Relaxed structures from a DFT study of these cases:
- the B step (close-packed, with a triangular microfacet) on the N-ended (111) surface of TiN (Fm-3m); unreconstructed, one layer high, from the vicinal (221) surface with terraces 8.6 Å wide
- the (221) surface of TiN (Fm-3m); unreconstructed, vicinal to N-ended (111)

They can include metastable forms, forms that only their symmetry keeps from distorting, and reference structures, such as a clean host or a free molecule. Many lattices were held, and may come from another functional.

A slab (26 N and 24 Ti atoms), relaxed in PBEsol:
50
Lattice="2.9776 0 0 0 8.9327 0 0 0 29.5" pbc="T T F"
N 0.744 8.904 6.145
N 2.233 2.638 6.807
Ti 0.744 7.179 6.936
Ti 2.233 0.748 7.112
N 0.744 5.248 7.513
Ti 0.744 3.249 7.828
N 2.233 7.665 8.142
N 0.744 1.222 8.765
Ti 2.233 5.62 8.835
N 2.233 3.691 9.466
Ti 0.744 8.187 9.531
Ti 2.233 1.767 10.149
N 0.744 6.199 10.231
Ti 0.744 4.224 10.905
N 2.233 8.702 10.903
N 0.744 2.232 11.569
Ti 2.233 6.7 11.617
Ti 0.744 0.257 12.291
N 2.233 4.71 12.307
Ti 2.233 2.72 12.976
N 0.744 7.196 13.008
N 2.233 0.74 13.69
Ti 0.744 5.202 13.704
N 0.744 3.221 14.392
Ti 2.233 7.688 14.402
Ti 0.744 1.245 15.098
N 2.233 5.711 15.108
Ti 2.233 3.731 15.796
N 0.744 8.192 15.81
N 2.233 1.736 16.492
Ti 0.744 6.213 16.524
N 0.744 4.223 17.193
Ti 2.233 8.676 17.209
Ti 0.744 2.232 17.883
N 2.233 6.701 17.931
N 0.744 0.23 18.597
Ti 2.233 4.709 18.595
N 2.233 2.734 19.269
Ti 0.744 7.166 19.351
Ti 2.233 0.746 19.969
N 0.744 5.242 20.034
Ti 0.744 3.312 20.665
N 2.233 7.711 20.735
N 0.744 1.268 21.358
Ti 2.233 5.684 21.672
N 2.233 3.684 21.987
Ti 0.744 8.185 22.388
Ti 2.233 1.754 22.564
N 0.744 6.295 22.693
N 2.233 0.029 23.355

A slab (19 N and 17 Ti atoms), relaxed in PBEsol:
36
Lattice="2.9776 0 0 0 8.9327 0 0 0 24.6" pbc="T T F"
N 0 8.659 6.15
N 1.489 2.394 6.81
Ti 0 6.942 6.946
Ti 1.489 0.507 7.121
N 0 5.005 7.522
Ti 0 3.006 7.833
N 1.489 7.423 8.151
N 0 0.975 8.764
Ti 1.489 5.38 8.834
N 1.489 3.445 9.468
Ti 0 7.936 9.543
Ti 1.489 1.523 10.148
N 0 5.953 10.242
Ti 0 3.986 10.905
N 1.489 8.46 10.912
N 0 1.985 11.558
Ti 1.489 6.465 11.641
Ti 0 0 12.3
N 1.489 4.466 12.3
Ti 1.489 2.468 12.959
N 0 6.948 13.042
N 1.489 0.473 13.688
Ti 0 4.947 13.695
N 0 2.979 14.358
Ti 1.489 7.409 14.452
Ti 0 0.997 15.057
N 1.489 5.488 15.132
Ti 1.489 3.553 15.766
N 0 7.958 15.836
N 1.489 1.51 16.449
Ti 0 5.927 16.767
N 0 3.927 17.078
Ti 1.489 8.425 17.479
Ti 0 1.991 17.654
N 1.489 6.539 17.79
N 0 0.274 18.45

A slab (27 N and 23 Ti atoms), relaxed in PBEsol:
50
Lattice="2.9776 0 0 0 8.9327 0 0 0 30.2" pbc="T T F"
N 0 7.62 5.961
N 1.489 1.175 6.864
Ti 1.489 8.079 6.864
N 0 3.797 7.557
Ti 0 1.827 7.763
N 1.489 6.418 8.27
Ti 1.489 4.417 8.506
N 0 8.875 8.929
Ti 0 6.914 9.375
N 1.489 2.447 9.547
Ti 1.489 0.489 10.125
N 0 4.95 10.216
Ti 0 2.987 10.86
N 1.489 7.437 10.923
N 0 0.985 11.587
Ti 1.489 5.451 11.606
N 1.489 3.466 12.28
Ti 0 7.932 12.318
Ti 1.489 1.489 12.995
N 0 5.953 13
Ti 0 3.967 13.675
N 1.489 8.44 13.706
N 0 1.99 14.402
Ti 1.489 6.447 14.388
Ti 0 0 15.1
N 1.489 4.466 15.1
Ti 1.489 2.485 15.812
N 0 6.943 15.798
N 1.489 0.493 16.494
Ti 0 4.965 16.525
N 0 2.98 17.2
Ti 1.489 7.444 17.205
Ti 0 1.001 17.882
N 1.489 5.466 17.92
Ti 1.489 3.482 18.594
N 0 7.947 18.613
N 1.489 1.496 19.277
Ti 0 5.946 19.34
N 0 3.983 19.984
Ti 1.489 8.444 20.075
N 1.489 6.486 20.653
Ti 0 2.019 20.825
N 0 0.058 21.271
Ti 1.489 4.516 21.694
N 1.489 2.515 21.93
Ti 0 7.106 22.437
N 0 5.135 22.643
Ti 1.489 0.854 23.336
N 1.489 7.758 23.336
N 0 1.313 24.239

A slab (20 N and 16 Ti atoms), relaxed in PBEsol:
36
Lattice="2.9776 0 0 0 8.9327 0 0 0 25.3" pbc="T T F"
N 2.233 7.381 5.972
N 0.744 0.935 6.864
Ti 0.744 7.839 6.877
N 2.233 3.553 7.557
Ti 2.233 1.583 7.765
N 0.744 6.168 8.275
Ti 0.744 4.167 8.509
N 2.233 8.625 8.926
Ti 2.233 6.663 9.377
N 0.744 2.202 9.546
Ti 0.744 0.238 10.126
N 2.233 4.705 10.222
Ti 2.233 2.736 10.861
N 0.744 7.189 10.923
N 2.233 0.736 11.583
Ti 0.744 5.204 11.612
N 0.744 3.222 12.283
Ti 2.233 7.686 12.317
Ti 0.744 1.247 12.983
N 2.233 5.711 13.017
Ti 2.233 3.729 13.688
N 0.744 8.197 13.717
N 2.233 1.744 14.377
Ti 0.744 6.197 14.439
N 0.744 4.228 15.078
Ti 2.233 8.695 15.174
N 2.233 6.731 15.754
Ti 0.744 2.27 15.923
N 0.744 0.307 16.374
Ti 2.233 4.765 16.791
N 2.233 2.764 17.025
Ti 0.744 7.35 17.535
N 0.744 5.379 17.743
Ti 2.233 1.094 18.423
N 2.233 7.998 18.436
N 0.744 1.552 19.328
